Relaxed structures: amorphous SiO2/HfO2 with an oxide layer of 50% B and 50% W

Each slab has the added oxide between SiO2 below and HfO2 above. Learned potentials melted, quenched and relaxed it. DFT then relaxed only its middle, for up to 12 steps.

A slab (B4Hf24O114Si24W4), relaxed in r2SCAN:
170
Lattice="10.5 0 0 0 10.5 0 0 0 30" pbc="T T F"
O 1.498 8.148 5.313
O 4.139 8.991 5.442
O 9.318 9.075 5.415
O 3.448 6.298 5.733
O 6.758 9.815 5.682
Si 2.994 7.885 5.916
Si 0.307 8.926 6.104
O 0.81 10.486 6.207
Si 8.231 9.89 6.341
Si 5.265 9.789 6.369
O 5.073 0.924 6.543
O 8.931 0.849 6.732
O 4.364 3.748 6.773
O 0.397 2.699 6.985
Si 3.603 5.219 6.993
Si 0.012 1.104 7.095
Si 4.455 2.186 7.38
O 2.082 4.79 7.424
O 2.825 8.132 7.523
O 10.45 8.149 7.522
O 2.952 1.601 7.578
O 5.263 8.869 7.746
O 8.076 9.159 7.774
Si 1.056 3.74 8.094
O 4.382 6.175 8.101
O 8.307 6.559 8.193
Si 4.171 7.804 8.382
Si 9.045 8.014 8.352
O 0.596 0.721 8.594
O 5.297 2.321 8.779
Si 2.056 1.378 8.912
O 6.665 4.502 8.894
O 10.365 4.466 8.9
O 1.813 2.939 9.293
Si 7.527 5.785 9.388
Si 6.224 3.195 9.777
O 9.369 8.137 9.913
O 3.932 8.167 9.915
O 2.78 0.614 10.11
O 7.386 2.119 10.236
O 6.558 6.836 10.167
Si 10.009 4.544 10.447
O 8.531 5.189 10.513
O 10.043 3.022 11.033
O 8.68 10.355 10.991
O 5.567 3.724 11.185
O 0.509 5.469 11.307
Si 9.086 8.81 11.341
B 3.153 0.663 11.435
Si 7.797 1.106 11.421
Si 3.816 8.477 11.499
Si 6.552 7.161 11.772
O 3.761 10.049 11.914
O 2.449 7.804 12.026
O 7.842 8.087 12.092
O 2.97 1.775 12.213
O 5.17 7.889 12.161
O 10.425 8.712 12.207
O 6.493 0.632 12.311
Si 9.88 2.759 12.632
O 6.642 5.756 12.576
O 8.526 1.87 12.691
Si 5.773 4.402 12.663
Si 0.644 5.145 12.914
O 1.89 4.114 13.038
Si 1.172 8.034 13.001
O 0.579 1.877 13.241
Si 2.075 2.525 13.343
O 9.797 4.252 13.263
O 4.39 4.704 13.397
O 6.555 3.336 13.646
O 0.745 6.583 13.614
W 6.532 1.512 13.98
O 1.58 9.066 14.149
O 4.98 1.134 14.527
B 3.963 4.946 14.69
O 2.634 2.344 14.828
O 3.382 6.081 15.044
O 7.631 0.912 15.222
O 0.456 4.221 15.645
O 4.2 3.949 15.672
Si 1.44 9.345 15.739
B 3.498 2.772 15.787
O 5.182 7.757 16.112
O 2.741 10.301 16.063
O 10.462 9.731 16.203
O 1.644 7.997 16.612
O 7.883 8.041 16.648
O 3.687 2.051 16.934
Hf 3.306 6.876 16.874
O 5.636 0.064 16.99
O 10.022 6.494 17.045
O 6.619 2.71 17.226
W 0.337 4.861 17.227
O 9.627 1.778 17.294
W 3.965 0.236 17.428
Hf 7.795 1.119 17.4
W 6.413 7.386 17.353
O 2.078 5.45 17.549
O 7.199 5.724 17.746
Hf 9.969 8.419 17.689
O 4.812 6.022 17.899
B 0.301 1.834 17.962
O 9.247 4.217 18.008
O 3.613 8.978 18.077
Hf 5.726 4.173 18.188
O 8.576 9.827 18.218
O 0.925 3.079 18.261
O 0.916 0.712 18.468
O 6.056 8.406 18.814
O 4.114 0.632 19.262
O 4.32 3.485 19.338
O 7.372 1.052 19.447
Hf 8.593 5.502 19.357
O 0.604 8.366 19.384
O 0.256 5.575 19.465
O 8.478 7.511 19.518
O 7.041 4.153 19.757
Hf 7.703 9.383 19.992
Hf 4.088 9.008 20.1
O 3.191 7.275 20.174
Hf 0.677 3.569 20.325
Hf 0.66 0.314 20.405
O 9.858 1.953 20.457
Hf 1.353 6.827 20.571
O 1.997 2.06 20.724
Hf 4.061 2.159 20.697
Hf 7.765 2.497 20.788
O 9.253 4.323 20.998
O 2.114 4.83 21.017
O 5.858 9.591 20.977
O 2.425 9.835 20.964
O 9.39 9.879 20.987
O 5.885 2.413 21.382
O 0.626 0.803 22.599
O 4.111 0.796 22.594
O 7.631 0.798 22.599
O 4.127 6.049 22.597
O 0.627 6.053 22.594
O 7.609 6.052 22.599
O 0.621 3.53 22.797
O 4.12 3.52 22.781
O 7.615 3.526 22.787
O 0.626 8.776 22.786
O 4.124 8.772 22.788
O 7.627 8.776 22.796
Hf 2.374 4.643 23.078
Hf 5.866 4.645 23.082
Hf 9.368 4.641 23.079
Hf 2.374 9.893 23.08
Hf 5.874 9.887 23.078
Hf 9.377 9.895 23.086
Hf 0.622 2.057 24.183
Hf 4.118 2.056 24.175
Hf 7.618 2.059 24.177
Hf 0.626 7.309 24.177
Hf 4.123 7.305 24.181
Hf 7.622 7.305 24.183
O 5.868 0.765 24.542
O 2.375 6.016 24.549
O 9.371 6.016 24.546
O 2.37 0.765 24.555
O 9.376 0.767 24.557
O 2.375 3.207 24.606
O 5.865 3.205 24.606
O 9.364 3.206 24.605
O 5.868 6.013 24.56
O 2.373 8.457 24.607
O 5.872 8.455 24.608
O 9.378 8.455 24.609

A slab (B4Hf24O114Si24W4), relaxed in r2SCAN:
170
Lattice="10.5 0 0 0 10.5 0 0 0 30" pbc="T T F"
O 9.98 6.447 5.283
O 8.835 9.25 5.303
O 1.002 4.284 5.629
O 8.344 1.584 5.71
Si 9.176 7.733 5.921
O 3.7 4.014 6.046
O 8.813 4.104 6.024
O 4.013 0.08 6.084
O 2.123 1.965 6.149
Si 10.143 5.045 6.123
O 7.734 7.048 6.113
O 5.351 8.254 6.077
Si 8.335 0.041 6.232
O 6.27 3.27 6.295
Si 7.845 2.907 6.545
Si 2.203 3.553 6.454
O 1.362 9.98 6.508
O 6.756 10.362 6.571
Si 2.582 0.539 6.737
O 5.545 5.747 6.664
Si 5.262 9.753 6.7
Si 6.294 7.138 6.794
Si 5.084 4.227 6.862
O 10.095 8.07 7.218
O 9.394 0.018 7.487
Si 0.196 9.522 7.573
O 10.331 5.324 7.725
O 1.98 3.914 8.043
O 7.871 2.614 8.16
O 2.798 0.661 8.336
O 6.611 7.559 8.341
O 4.989 9.603 8.287
O 4.756 4.007 8.432
Si 0.583 4.335 8.772
O 10.26 2.956 8.945
O 0.914 9.46 9.022
Si 5.833 8.626 9.264
Si 8.775 2.663 9.51
Si 2.062 10.464 9.59
Si 4.336 4.143 9.961
O 0.692 5.019 10.23
O 4.785 7.814 10.185
O 6.724 9.556 10.244
O 1.315 1.106 10.404
O 8.776 1.319 10.429
O 3.393 5.404 10.416
O 3.653 2.788 10.559
O 8.359 3.855 10.55
O 3.091 9.748 10.606
O 5.703 4.338 10.804
Si 3.995 8.634 11.341
O 5.382 1.074 11.471
Si 6.283 10.243 11.662
Si 0.651 4.628 11.809
Si 1.239 1.509 11.95
Si 4.14 2.019 11.924
Si 3.218 5.986 11.94
O 0.836 3.055 12.027
Si 8.882 1.097 12.055
O 3.024 7.594 12.084
Si 8.419 4.013 12.184
O 5.159 9.236 12.321
O 7.684 0.045 12.437
Si 5.583 4.438 12.425
O 10.414 0.69 12.508
O 9.709 4.974 12.485
O 2.768 1.354 12.553
O 1.858 5.378 12.564
O 8.567 2.514 12.785
O 4.575 5.658 12.759
O 4.816 3.096 12.935
O 7.108 4.656 12.889
O 0.468 7.107 14.935
O 5.865 6.871 14.962
O 1.819 10.289 15.085
B 4.596 7.27 15.22
O 3.476 6.456 15.305
O 8.224 6.708 15.29
O 4.609 1.346 15.387
O 4.25 8.609 15.422
O 9.024 4.287 15.65
O 3.735 3.598 15.821
B 6.957 6.832 15.797
Hf 2.142 8.142 15.762
W 9.899 5.95 15.854
B 3.8 2.271 15.957
O 7.364 1.517 16.326
O 0.863 4.911 16.342
O 0.042 1.762 16.453
W 1.132 0.313 16.681
Hf 4.477 10.334 16.678
O 0.042 9.473 16.807
O 2.947 1.64 16.938
Hf 8.805 2.712 16.886
Hf 2.814 5.003 16.872
O 6.751 6.888 17.134
O 2.662 9.493 17.231
B 7.301 0.567 17.339
O 2.135 6.988 17.336
O 6.369 10.044 17.295
O 9.739 6.745 17.465
O 8.193 0.759 18.363
O 3.95 5.571 18.423
O 1.94 3.548 18.55
O 8.367 3.739 18.463
O 4.257 0.498 18.641
O 1.44 0.817 18.642
O 8.37 8.62 18.85
O 4.527 2.98 18.852
Hf 6.54 7.471 18.986
O 4.677 8.262 18.958
O 0.973 8.578 19.021
W 3.04 1.975 19.104
Hf 2.818 7.26 19.278
W 9.888 7.546 19.257
O 0.789 6.201 19.532
O 6.287 5.745 19.9
O 8.762 6.294 19.96
Hf 4.673 4.551 20.225
Hf 8.04 4.385 20.275
Hf 1.27 4.467 20.35
Hf 8.089 10.27 20.254
Hf 4.774 9.935 20.36
Hf 1.118 10.133 20.396
O 6.342 0.622 20.477
O 9.91 0.546 20.561
O 2.938 0.796 20.618
O 3.006 5.795 20.678
O 6.514 8.63 20.742
O 2.916 3.207 20.769
O 9.961 3.677 20.776
O 2.885 8.694 20.795
O 6.369 3.435 20.853
O 9.946 8.482 20.876
O 1.176 4.54 22.462
O 4.675 4.538 22.466
O 8.179 4.543 22.468
O 1.181 9.789 22.475
O 4.69 9.792 22.473
O 8.185 9.793 22.478
O 1.181 2.015 22.657
O 4.681 2.016 22.663
O 8.181 2.019 22.669
O 1.181 7.268 22.661
O 4.681 7.269 22.66
O 8.181 7.269 22.668
Hf 2.93 3.133 22.947
Hf 6.43 3.134 22.954
Hf 9.932 3.134 22.95
Hf 2.932 8.384 22.955
Hf 6.432 8.385 22.96
Hf 9.932 8.388 22.96
Hf 1.179 5.798 24.045
Hf 4.677 5.798 24.047
Hf 1.183 0.552 24.053
Hf 4.682 0.55 24.055
Hf 8.182 0.552 24.059
Hf 8.179 5.799 24.052
O 2.928 4.509 24.416
O 6.428 4.508 24.421
O 9.93 4.51 24.419
O 2.934 9.76 24.424
O 6.433 9.762 24.429
O 9.933 9.761 24.432
O 2.929 1.702 24.478
O 6.429 1.701 24.483
O 9.936 1.702 24.48
O 2.93 6.948 24.476
O 6.426 6.948 24.483
O 9.932 6.949 24.48

A slab (B4Hf24O114Si24W4), relaxed in r2SCAN:
170
Lattice="10.5 0 0 0 10.5 0 0 0 30" pbc="T T F"
O 6.786 10.088 5.41
O 1.712 0.873 5.538
O 9.535 0.22 5.615
O 4.285 0.281 5.603
O 4.627 8.132 5.669
O 4.343 5.45 5.916
O 7.779 2.079 5.969
O 3.583 2.873 5.961
O 2.183 6.984 5.984
Si 5.308 9.598 6.02
Si 8.001 0.454 6.147
Si 3.167 1.306 6.17
Si 0.483 0.132 6.349
O 9.868 6.897 6.294
Si 3.774 6.914 6.38
O 8.024 4.979 6.56
O 0.832 9.074 6.623
Si 4.42 4.039 6.744
Si 0.841 7.464 6.772
Si 7.532 3.424 6.893
O 5.934 3.531 6.951
Si 8.569 6.41 7.183
O 7.524 7.674 7.425
O 5.565 9.463 7.617
O 7.997 10.326 7.677
O 0.487 0.898 7.796
O 3.092 1.121 7.775
O 3.866 6.94 8.025
O 8.294 2.97 8.244
Si 7.041 9.083 8.179
O 3.903 4.361 8.258
O 1.005 6.893 8.296
Si 1.804 0.98 8.741
O 9.058 6.115 8.694
Si 3.947 5.738 9.132
Si 10.309 6.847 9.39
O 2.012 10.142 9.598
O 1.99 2.32 9.667
O 6.916 9.016 9.753
Si 8.426 2.744 9.861
O 9.986 8.298 9.994
O 2.868 4.961 10.244
O 4.869 6.454 10.23
O 9.61 1.698 10.296
O 7.035 2.176 10.5
O 4.304 9.143 10.623
Si 2.251 3.532 10.726
O 8.785 4.129 10.657
O 0.192 6.011 10.678
Si 2.764 9.587 10.928
Si 5.907 9.15 11.01
O 0.8 3.753 11.342
Si 10.073 4.734 11.426
O 1.698 8.477 11.467
Si 0.061 8.589 11.506
Si 9.823 1.116 11.823
O 10.016 10.05 11.776
O 6.302 10.482 11.803
Si 5.03 6.679 11.856
O 6.21 7.802 11.865
O 2.889 0.278 11.985
Si 6.92 1.463 11.984
O 3.013 2.869 12.087
O 5.23 5.177 12.356
O 8.434 1.449 12.595
O 0.64 1.634 12.594
O 9.878 7.681 12.648
Si 2.244 1.51 12.773
O 3.93 7.381 12.898
O 5.963 2.279 12.975
O 9.779 5.092 12.967
Hf 4.929 3.768 13.629
Si 9.735 6.518 13.743
B 4.399 7.865 14.118
O 2.573 1.287 14.319
O 8.266 6.505 14.449
O 5.675 7.383 14.466
O 3.369 3.648 14.83
O 1.132 8.948 14.805
O 6.086 4.833 14.875
O 0.334 6.654 14.915
O 3.799 8.695 14.968
O 6.137 10.249 15.057
B 1.002 7.754 15.415
W 6.774 6.392 15.554
O 0.567 2.095 15.877
W 2.323 2.541 15.936
O 8.656 0.419 16.056
Hf 2.508 9.661 16.149
O 7.517 8.147 16.315
W 7.173 9.937 16.365
O 6.692 2.411 16.47
O 1.669 7.664 16.647
O 3.117 1.195 16.789
O 7.703 5.205 16.863
O 5.448 6.579 16.925
O 2.111 3.924 17.067
O 0.675 9.905 17.247
Hf 10.098 1.028 17.419
W 7.115 3.594 17.623
O 5.386 4.405 17.74
B 4.816 5.652 17.711
O 6.228 10.208 17.901
O 8.879 2.935 18.109
O 3.052 9.298 18.199
O 3.737 6 18.477
Hf 1.287 8.236 18.628
O 8.799 0.038 18.712
O 1.004 1.976 18.749
O 0.886 6.18 18.909
Hf 1.851 4.247 19.081
O 3.522 3.208 19.286
O 6.768 3.065 19.421
O 1.066 10.159 19.75
O 10.142 8.036 19.944
Hf 6.506 10.12 19.909
B 1.088 1.207 19.979
Hf 3.361 10.043 20.104
Hf 8.9 2.941 20.237
O 0.135 4.115 20.203
O 5.015 8.68 20.179
O 4.973 0.905 20.268
Hf 4.128 6.608 20.384
Hf 9.554 9.961 20.43
Hf 4.933 3.107 20.484
Hf 10.033 6.055 20.511
O 8.339 4.943 20.641
O 2.499 8.174 20.629
O 10.332 1.419 20.704
O 5.301 5.07 20.7
O 7.754 1.179 20.823
O 2.318 1.304 20.765
O 2.536 5.213 20.797
O 7.763 8.795 20.757
O 3.77 3.126 22.409
O 9.021 3.122 22.405
O 3.77 6.625 22.407
O 9.019 6.621 22.405
O 3.77 10.123 22.408
O 9.019 10.121 22.406
O 1.242 3.122 22.604
O 6.492 3.121 22.602
O 1.242 6.624 22.602
O 6.491 6.622 22.601
O 1.242 10.124 22.603
O 6.491 10.122 22.601
Hf 2.354 1.373 22.892
Hf 7.604 1.372 22.888
Hf 2.355 4.875 22.892
Hf 7.605 4.872 22.888
Hf 2.356 8.374 22.89
Hf 7.604 8.373 22.888
Hf 5.019 3.122 23.993
Hf 10.267 3.121 23.991
Hf 5.018 6.621 23.991
Hf 10.267 6.621 23.991
Hf 5.018 10.121 23.992
Hf 10.268 10.121 23.992
O 0.913 1.371 24.415
O 3.721 1.375 24.366
O 6.163 1.372 24.414
O 8.97 1.375 24.363
O 0.911 4.872 24.413
O 3.721 4.878 24.367
O 6.163 4.871 24.413
O 8.971 4.873 24.364
O 0.913 8.372 24.415
O 3.721 8.375 24.367
O 6.164 8.371 24.411
O 8.97 8.373 24.363

A slab (B4Hf24O114Si24W4), relaxed in r2SCAN:
170
Lattice="10.5 0 0 0 10.5 0 0 0 30" pbc="T T F"
O 10.209 9.089 5.47
O 5.078 9.391 5.535
O 7.659 10.104 5.461
O 9.969 1.146 5.558
O 5.818 1.536 5.575
O 4.571 6.675 5.652
O 2.568 8.235 5.671
O 1.618 2.688 5.821
Si 6.171 0 6.037
O 4.926 4.071 6.022
Si 9.177 10.267 5.991
O 2.42 5.132 6.062
Si 4.148 8.184 6.125
O 7.561 3.459 6.21
Si 1.2 8.951 6.185
O 1.77 10.483 6.197
Si 0.911 1.338 6.327
Si 6.017 2.934 6.415
Si 4.015 5.354 6.44
Si 1.333 4.062 6.655
O 10.188 4.301 6.662
Si 8.727 3.839 7.299
O 0.701 8.116 7.489
O 9.097 10.41 7.631
O 6.209 0.022 7.667
O 4.386 8.223 7.747
O 0.667 1.459 7.926
O 5.759 2.565 7.985
O 4.184 5.686 8.049
O 1.819 3.884 8.177
O 8.077 5.046 8.161
O 8.884 2.545 8.273
Si 9.695 1.157 8.517
Si 5.887 1.155 8.776
Si 4.749 7.035 8.808
O 6.361 6.863 9.018
Si 0.97 7.788 9.024
O 1.238 6.207 9.255
O 2.269 8.708 9.363
O 4.488 0.835 9.517
Si 1.581 4.66 9.542
Si 7.386 5.7 9.522
O 7.025 1.172 9.912
O 9.851 0.804 10.061
O 10.382 8.312 10.094
O 4.173 7.333 10.299
O 0.409 3.916 10.393
O 2.914 4.443 10.42
O 8.631 6.228 10.428
O 6.475 4.828 10.582
Si 3.052 8.413 10.746
Si 4.144 0.706 11.093
O 3.001 1.831 11.394
O 3.606 9.745 11.418
Si 6.971 1.299 11.543
Si 3.133 3.425 11.646
Si 9.764 0.701 11.665
Si 0.373 8.425 11.657
O 1.915 7.897 11.78
O 5.487 0.846 11.987
O 7.165 2.833 11.965
Si 0.173 3.643 11.97
Si 6.17 4.102 12.019
Si 8.987 6.222 12.013
O 8.224 0.452 12.094
O 4.609 3.679 12.148
O 0.169 9.952 12.152
O 10.265 2.125 12.281
O 9.617 4.76 12.443
O 10.051 7.335 12.471
O 1.774 3.781 12.632
O 7.706 6.563 12.873
O 6.354 4.811 13.456
B 7.063 5.895 13.886
B 1.947 4.064 14.202
O 2.792 5.206 14.324
O 7.024 1.951 14.739
O 2.579 2.877 14.727
O 0.6 4.208 14.673
B 2.539 6.202 15.197
O 7.191 6.246 15.158
O 8.258 9.91 15.474
B 0.334 5.201 15.588
O 3.447 7.109 15.584
O 1.239 6.208 15.782
O 5.868 8.554 15.893
O 4.799 2.694 16.216
O 0.816 8.642 16.163
W 6.655 2.321 16.354
O 9.716 5.021 16.378
W 2.985 2.493 16.515
O 2.459 0.811 16.554
O 7.184 4.009 16.603
W 7.326 9.271 16.741
O 1.699 3.672 17.011
Hf 7.715 5.903 17.053
O 8.292 7.789 17.134
O 6.553 0.567 17.155
Hf 4.533 7.669 17.198
O 8.522 2.03 17.259
Hf 10.132 3.164 17.326
W 1.32 7.892 17.603
O 5.763 6.183 17.855
O 3.01 8.992 17.897
O 2.669 6.486 18.01
O 0.656 1.712 18.338
O 0.015 6.773 18.293
O 5.76 8.957 18.323
O 3.366 2.248 18.481
O 6.14 2.51 18.577
O 8.406 9.861 18.596
Hf 2.364 0.361 18.721
O 0.764 9.333 18.737
Hf 7.607 1.126 19.02
O 9.79 3.874 19.085
O 7.987 5.784 19.176
O 4.211 4.516 19.854
Hf 6.011 5.85 19.941
Hf 2.729 5.902 19.941
O 3.893 0.316 19.994
Hf 4.891 2.582 20.026
O 4.182 7.302 20.001
Hf 9.794 6.194 20.105
Hf 9.871 9.697 20.116
Hf 0.296 2.479 20.184
Hf 5.141 9.156 20.156
O 9.166 1.183 20.278
O 6.397 0.548 20.527
O 9.18 7.921 20.516
O 1.235 0.617 20.555
O 1.421 4.213 20.58
O 1.31 7.19 20.568
O 6.501 4.007 20.671
O 6.547 7.677 20.674
O 0.029 2.369 22.223
O 5.28 2.371 22.227
O 0.034 5.872 22.225
O 5.283 5.87 22.226
O 0.032 9.374 22.226
O 5.283 9.373 22.227
O 2.558 2.371 22.425
O 7.808 2.37 22.422
O 2.562 5.869 22.423
O 7.811 5.87 22.42
O 2.561 9.371 22.423
O 7.809 9.371 22.429
Hf 1.447 0.62 22.708
Hf 6.697 0.62 22.712
Hf 1.447 4.12 22.709
Hf 6.697 4.12 22.709
Hf 1.449 7.62 22.709
Hf 6.698 7.62 22.711
Hf 4.032 2.37 23.814
Hf 9.284 2.369 23.81
Hf 4.035 5.869 23.813
Hf 9.284 5.869 23.811
Hf 4.035 9.37 23.812
Hf 9.287 9.369 23.814
O 0.082 0.621 24.182
O 2.889 0.621 24.236
O 5.331 0.622 24.185
O 8.141 0.622 24.238
O 0.08 4.12 24.18
O 2.888 4.121 24.238
O 5.33 4.119 24.183
O 8.139 4.12 24.233
O 0.081 7.622 24.181
O 2.891 7.621 24.235
O 5.331 7.618 24.183
O 8.14 7.617 24.237

A slab (B4Hf24O114Si24W4), relaxed in r2SCAN:
170
Lattice="10.5 0 0 0 10.5 0 0 0 30" pbc="T T F"
O 7.376 3.233 5.117
O 6.539 0.26 5.525
Si 7.037 1.801 5.902
O 9.09 5.178 6.017
O 6.461 5.6 6.071
Si 7.638 4.477 6.158
O 8.537 1.467 6.43
O 4.227 7.091 6.531
O 10.352 9.984 6.486
O 5.668 2.308 6.642
O 6.605 8.215 6.589
O 0.634 2.072 6.71
O 10.481 7.232 6.745
Si 6.073 9.755 6.741
Si 5.798 6.813 6.9
O 4.453 9.65 6.878
Si 9.944 0.983 7.016
O 2.06 8.692 7.012
O 3.15 3.108 7.107
O 0.946 4.693 7.119
Si 10.15 5.696 7.142
Si 3.575 8.362 7.348
Si 0.469 8.68 7.262
Si 1.544 3.213 7.448
O 7.687 3.846 7.656
Si 4.573 2.698 7.768
O 6.627 10.364 8.157
O 5.784 6.479 8.507
O 9.738 0.863 8.617
O 9.519 5.755 8.636
O 4.537 1.378 8.723
O 5.279 3.87 8.682
O 0.088 8.867 8.844
O 3.736 7.984 8.937
O 1.504 2.949 9.036
Si 6.876 3.673 9.04
Si 5.978 0.838 9.289
Si 4.378 6.588 9.443
O 6.96 2.113 9.51
O 2.973 5.69 9.586
Si 10.303 10.249 9.623
O 1.228 0.371 10.043
O 7.905 4.476 10.121
Si 9.289 5.459 10.191
Si 1.443 1.944 10.355
O 5.719 0.025 10.65
O 0.405 5.152 10.671
O 9.249 10.108 10.811
Si 2.033 5.396 10.919
O 5.045 6.538 10.878
O 8.828 6.737 11.102
O 2.772 1.803 11.262
O 0.246 2.474 11.328
O 2.925 4.234 11.682
O 5.178 2.282 11.833
O 2.116 6.617 12.005
Si 5.821 0.778 12.093
Si 3.658 2.832 12.121
Si 8.787 10.333 12.342
O 7.404 0.665 12.449
Si 5.326 6.667 12.437
Si 8.311 7.302 12.547
O 6.697 7.463 12.64
Si 10.347 2.342 12.898
O 8.81 8.81 12.927
O 5.431 5.152 13.004
O 9.797 0.828 13.132
O 4.073 7.417 13.134
B 2.821 6.846 13.159
O 9.381 3.596 13.267
O 5.084 10.488 13.284
O 8.751 6.197 13.627
O 3.607 2.814 13.755
O 1.121 2.447 13.883
O 6.458 3.237 13.964
B 5.744 4.386 14.07
Si 9.355 4.869 14.311
O 2.342 6.485 14.387
O 0.375 5.192 14.713
B 1.694 5.358 14.841
O 3.134 0.676 15.124
W 2.474 2.309 15.207
Hf 4.98 10.166 15.205
O 5.464 4.749 15.394
O 2.446 4.402 15.489
O 8.473 4.489 15.596
Hf 7.084 3.096 15.817
O 6.523 8.809 15.843
O 3.813 8.779 15.858
O 6.071 1.114 16.18
O 8.747 1.866 16.151
O 0.944 1.8 16.324
O 0.617 7.947 16.397
O 3.46 2.668 16.744
Hf 4.155 4.554 16.914
Hf 2.463 7.993 17.032
O 8.329 7.241 17.103
O 3.237 6.236 17.215
W 9.987 1.478 17.393
W 6.824 8.174 17.474
O 6.057 3.305 17.563
O 10.289 10.244 17.714
Hf 9.995 8.234 17.976
O 5.765 6.832 18.078
O 2.686 9.929 18.121
Hf 6.244 1.34 18.238
O 5.589 9.775 18.226
O 8.277 1.28 18.601
O 8.02 9.12 18.586
O 0.048 2.633 18.653
O 1.338 7.753 18.856
O 4.11 4.603 19.096
O 4.485 1.359 19.299
O 1.568 5.001 19.269
W 3.853 10.018 19.427
O 4.055 8.239 19.745
B 2.832 4.719 19.872
O 9.644 7.453 19.947
Hf 5.047 6.474 20.072
O 6.599 2.328 20.194
Hf 0.677 3.381 20.502
Hf 0.949 6.615 20.453
Hf 4.896 3.189 20.599
O 2.764 3.393 20.56
Hf 8.078 8.644 20.643
Hf 8.286 1.281 20.695
O 6.58 7.394 20.698
O 5.933 4.848 20.946
O 3.035 5.809 20.883
O 9.492 10.14 20.949
O 2.957 10.388 20.908
O 10.224 5.061 21.003
O 6.783 10.264 20.957
O 9.885 2.216 21.238
O 8.145 3.595 22.646
O 1.143 8.841 22.648
O 4.651 8.842 22.647
O 8.141 8.843 22.649
O 1.148 3.59 22.652
O 4.642 3.591 22.651
O 1.144 0.866 22.849
O 4.647 0.866 22.842
O 8.145 0.871 22.833
O 1.147 6.116 22.844
O 4.645 6.118 22.84
O 8.144 6.119 22.841
Hf 2.896 5.001 23.136
Hf 6.394 5.003 23.131
Hf 9.895 5.005 23.131
Hf 2.894 10.254 23.131
Hf 6.397 10.251 23.131
Hf 9.892 10.254 23.132
Hf 1.145 2.339 24.236
Hf 4.647 2.336 24.233
Hf 8.145 2.337 24.228
Hf 1.145 7.587 24.232
Hf 4.646 7.587 24.231
Hf 8.144 7.588 24.233
O 2.894 3.629 24.61
O 6.393 3.628 24.602
O 9.893 3.631 24.603
O 2.895 8.88 24.6
O 6.394 8.88 24.607
O 9.89 8.881 24.604
O 2.897 1.188 24.659
O 6.399 1.187 24.656
O 9.89 1.19 24.659
O 2.897 6.44 24.659
O 6.394 6.437 24.658
O 9.895 6.439 24.657
